Relaxed structures from a DFT study of interstitial O in amorphous InGaZnO4 of low density (5.53 g/cm³)

They can include metastable forms and reference structures, such as a clean host or a free molecule. Learned potentials proposed many of the starting structures, and made any amorphous part.

A periodic cell (24 Ga, 24 In, 97 O and 24 Zn atoms, charge -2), relaxed in HSE06:
169
Lattice="12.9385 0 0 0 12.9385 0 0 0 12.9385" pbc="T T T"
O 4.854 4.995 0.041
O 10.41 4.149 0.113
Ga 2.198 9.702 0.144
O 3.992 10.015 0.249
Ga 7.14 11.151 0.317
O 1.2 8.181 0.366
Ga 3.232 0.635 0.644
O 9.79 7.2 0.569
Ga 9.161 0.32 0.805
O 5.611 2.18 0.825
O 7.415 5.144 0.832
O 2.207 5.31 0.766
O 10.954 0.126 1.032
O 12.863 3.704 0.986
O 1.558 0.038 1.19
Zn 0.596 1.783 1.161
O 2.809 2.42 1.187
O 5.44 7.609 1.391
Zn 6.16 3.861 1.6
In 4.008 6.13 1.609
Zn 10.912 8.23 1.578
O 4.421 12.673 1.663
O 7.577 12.754 1.75
O 6.439 10.324 1.936
In 10.953 3.301 1.995
Ga 0.831 4.89 2.022
O 2.065 10.216 1.998
In 8.677 6.205 2.078
O 12.092 9.401 2.275
In 4.224 10.704 2.26
In 5.926 0.962 2.528
O 9.524 1.806 2.489
O 12.916 6.449 2.516
In 1.082 8.271 2.468
O 12.367 1.72 2.721
Ga 6.241 8.63 2.727
O 4.596 4.46 2.841
Ga 3.265 3.133 2.853
O 2.815 7.155 2.915
Zn 11.03 0.302 3.011
O 9.307 4.476 2.961
In 1.466 12.014 2.964
O 6.816 2.813 3.29
O 10.263 7.193 3.278
Zn 7.513 11.541 3.311
O 1.705 3.914 3.397
O 7.454 7.434 3.356
O 11.88 4.285 3.629
O 4.228 1.837 3.731
Ga 8.619 2.926 3.663
Ga 11.608 6.063 3.831
O 4.804 9.274 3.802
Ga 12.159 9.911 4.03
O 12.649 11.695 3.954
O 3.357 11.68 4.104
O 6.193 12.68 4.208
O 8.275 10.131 4.296
O 1.575 0.842 4.431
In 0.186 2.749 4.378
Zn 3.806 7.487 4.419
Zn 9.197 8.396 4.392
O 0.746 8.935 4.414
O 9.929 12.503 4.473
Ga 3.371 0.517 4.728
In 5.55 3.588 4.807
O 10.819 9.687 5.245
Zn 6.983 6.681 5.3
O 9.011 2.593 5.427
Zn 4.391 10.44 5.43
O 11.914 1.499 5.487
O 7.071 4.79 5.515
Ga 9.364 11.04 5.465
O 12.06 6.487 5.558
O 5.141 7.07 5.678
O 3.743 3.784 5.767
Zn 0.742 7.609 5.791
In 0.151 12.687 5.794
O 8.586 7.458 5.95
In 9.992 0.896 6.13
O 2.474 6.738 6.125
In 6.239 0.212 6.205
O 0.202 3.955 6.338
Zn 2.181 4.786 6.328
O 3.957 0.71 6.433
O 6.159 2.306 6.503
O 1.721 11.512 6.623
O 8.27 12.608 6.594
O 5.472 11.258 6.812
In 8.133 3.727 6.936
Ga 11.861 5.278 6.91
O 11.466 11.902 6.99
Ga 3.993 7.353 7.075
O 3.806 9.231 7.099
O 9.161 10.189 7.211
Zn 12.404 2.426 7.321
O 0.262 8.703 7.292
In 11.461 9.841 7.38
O 0.679 0.94 7.522
In 4.23 2.734 7.492
Ga 8.797 8.345 7.47
O 10.249 4.678 7.58
In 2.539 0.027 7.934
In 1.849 9.949 7.939
O 10.833 1.48 7.987
O 2.487 4.16 8.161
O 10.504 8.102 8.187
Zn 8.29 11.579 8.239
O 12.815 5.844 8.39
Ga 4.928 10.443 8.427
O 8.136 2.391 8.614
O 7.392 8.044 8.577
O 4.472 6.628 8.72
O 7.806 4.972 8.782
In 12.29 12.759 8.86
O 3.432 1.529 8.986
O 5.27 3.817 9.03
Zn 0.297 7.611 8.992
O 12.765 10.654 9.047
O 3.357 11.289 9.008
Ga 1.052 4.698 9.201
Zn 6.489 6.394 9.163
Ga 9.636 4.95 9.333
O 2.062 8.4 9.286
O 6.577 11.141 9.284
In 9.692 1.531 9.747
Ga 6.883 3.242 9.656
Zn 3.69 4.701 9.709
O 4.994 9.141 9.836
O 0.22 3.237 9.894
O 8.679 12.54 9.909
O 1.253 12.889 9.865
Ga 3.645 7.832 9.952
Ga 10.432 8.091 10.044
O 2.105 5.746 10.306
In 7.204 9.193 10.266
O 6.279 1.435 10.403
O 9.3 9.493 10.387
Ga 6.913 12.582 10.45
O 11.203 0.384 10.51
O 10.136 3.518 10.452
O 9.915 6.378 10.472
O 12.209 8.342 10.534
Zn 4.41 1.691 10.648
In 1.598 1.806 10.635
Ga 12.82 10.089 10.832
Zn 2.631 11.817 10.799
O 3.16 3.19 11.067
O 6.355 6.912 11.146
O 7.193 3.94 11.345
Zn 9.854 11.142 11.314
O 1.566 10.416 11.549
O 3.465 7.538 11.75
O 3.26 0.484 11.758
In 12.1 3.58 11.777
O 12.543 5.633 11.798
O 11.695 11.007 11.868
In 1.452 6.542 12.091
O 6.286 12.376 12.135
O 0.117 1.692 12.177
Zn 8.885 3.444 12.188
Ga 6.482 5.43 12.199
O 6.877 9.579 12.233
Zn 10.73 6.068 12.302
Zn 11.933 12.914 12.304
O 8.639 1.531 12.402
In 5.184 8.465 12.438
Zn 6.702 1.394 12.472
Zn 3.332 3.8 12.824
O 8.892 11.536 12.899

A periodic cell (24 Ga, 24 In, 96 O and 24 Zn atoms), relaxed in r2SCAN:
168
Lattice="12.9385 0 0 0 12.9385 0 0 0 12.9385" pbc="T T T"
O 10.471 4.138 0.03
O 4.856 5.057 0.013
Ga 2.229 9.644 0.056
O 9.052 11.622 0.086
O 4.005 10.074 0.172
O 1.168 8.156 0.325
Ga 7.261 11.212 0.368
O 9.798 7.17 0.512
Ga 3.28 0.652 0.587
O 5.568 2.191 0.769
O 7.458 5.105 0.753
O 2.186 5.244 0.773
Ga 9.275 0.442 0.895
Zn 0.772 1.814 1.002
O 11.17 0.436 1.118
O 1.549 0.087 1.152
O 2.821 2.44 1.17
O 12.83 3.412 1.401
O 5.46 7.674 1.413
Zn 6.161 3.864 1.548
Zn 10.902 8.192 1.536
In 4.015 6.175 1.592
O 4.426 12.679 1.623
O 7.651 12.829 1.779
O 2.081 10.171 1.928
O 6.477 10.39 1.945
In 10.824 3.416 1.963
In 8.623 6.255 2.037
Ga 0.867 4.832 2.055
O 12.071 9.379 2.206
In 4.251 10.702 2.207
In 1.048 8.239 2.429
In 5.928 0.96 2.504
O 12.873 6.352 2.494
O 9.611 1.82 2.568
O 4.601 4.473 2.8
Ga 6.297 8.709 2.759
Ga 3.262 3.152 2.864
O 9.238 4.502 2.912
O 2.784 7.138 2.918
In 1.473 11.94 2.886
Zn 11.02 0.248 3.121
O 6.83 2.816 3.225
O 10.257 7.172 3.252
O 7.455 7.442 3.361
Zn 7.643 11.637 3.359
O 1.71 3.921 3.491
O 4.244 1.847 3.695
Ga 8.603 2.955 3.691
O 11.735 4.172 3.77
Ga 11.567 6.004 3.829
O 4.806 9.304 3.802
O 12.578 11.704 3.808
Ga 12.096 9.903 3.963
O 3.325 11.707 4.057
O 6.186 12.673 4.2
O 1.528 0.918 4.306
O 8.143 10.056 4.329
Zn 3.822 7.541 4.389
Zn 9.197 8.376 4.381
O 0.708 8.97 4.363
O 9.691 12.412 4.359
In 0.209 2.85 4.598
Ga 3.334 0.547 4.665
In 5.567 3.627 4.746
O 11.78 1.283 4.756
O 10.772 9.697 5.202
Zn 6.992 6.702 5.294
O 9.029 2.586 5.423
O 7.139 4.801 5.404
Zn 4.47 10.503 5.384
O 12.083 6.494 5.522
Ga 9.247 10.99 5.481
O 3.736 3.801 5.683
O 5.147 7.057 5.657
In 0.131 12.706 5.666
Zn 0.726 7.659 5.754
In 10.028 0.86 6.029
O 8.624 7.417 5.951
O 2.484 6.846 6.097
In 6.26 0.26 6.188
Zn 2.324 4.929 6.274
O 3.909 0.761 6.379
O 0.128 3.934 6.434
O 6.157 2.354 6.457
O 1.671 11.544 6.549
O 8.29 12.611 6.613
O 5.479 11.321 6.807
In 8.155 3.776 6.896
Ga 11.821 5.333 6.901
O 11.418 11.983 6.872
Ga 4.03 7.419 7.064
O 3.85 9.286 7.079
O 9.163 10.179 7.231
O 0.625 1.037 7.315
O 0.252 8.753 7.258
In 11.435 9.883 7.338
In 4.221 2.76 7.433
Ga 8.811 8.318 7.471
O 10.209 4.741 7.557
Zn 12.511 2.609 7.785
In 2.496 0.072 7.852
O 10.865 1.555 7.853
In 1.879 9.973 7.862
O 2.53 4.244 8.086
O 10.526 8.099 8.188
Zn 8.312 11.591 8.258
O 12.788 5.924 8.375
Ga 4.938 10.497 8.42
O 8.101 2.402 8.542
O 7.386 8.074 8.566
O 4.473 6.677 8.723
O 7.777 5.016 8.759
In 12.256 12.812 8.778
O 3.396 1.573 8.96
O 5.267 3.833 8.975
Zn 0.276 7.696 8.976
O 12.669 10.716 8.999
O 3.337 11.337 8.954
Ga 1.096 4.809 9.104
Zn 6.468 6.438 9.137
Ga 9.6 5.054 9.299
O 2.059 8.446 9.257
O 6.603 11.186 9.282
In 9.664 1.573 9.627
O 0.221 3.248 9.611
Ga 6.881 3.277 9.609
O 1.231 0.001 9.743
Zn 3.736 4.764 9.672
O 4.993 9.205 9.851
O 8.758 12.549 9.945
Ga 3.638 7.896 9.963
Ga 10.444 8.14 10.049
O 2.133 5.778 10.271
In 7.217 9.221 10.27
O 6.323 1.458 10.392
O 10.097 3.571 10.364
O 9.32 9.549 10.386
O 11.34 0.748 10.457
In 1.684 1.868 10.5
O 9.944 6.419 10.483
Ga 6.954 12.608 10.456
Zn 4.459 1.728 10.606
O 12.219 8.4 10.562
Zn 2.603 11.851 10.736
Ga 12.796 10.172 10.799
O 3.22 3.249 11.022
O 6.366 6.981 11.13
O 7.175 3.973 11.299
Zn 9.821 11.167 11.348
In 11.97 3.489 11.499
O 1.547 10.457 11.515
O 3.256 0.519 11.694
O 12.594 5.479 11.812
O 3.454 7.606 11.771
O 11.696 11.216 11.763
O 0.235 1.855 12.068
In 1.468 6.501 12.081
Zn 11.95 0.135 12.25
Zn 8.837 3.538 12.199
Ga 6.482 5.474 12.154
O 6.397 12.416 12.167
Zn 10.809 6.063 12.282
O 6.969 9.641 12.258
In 5.239 8.525 12.439
Zn 6.766 1.431 12.486
O 8.701 1.62 12.487
Zn 3.406 3.788 12.804
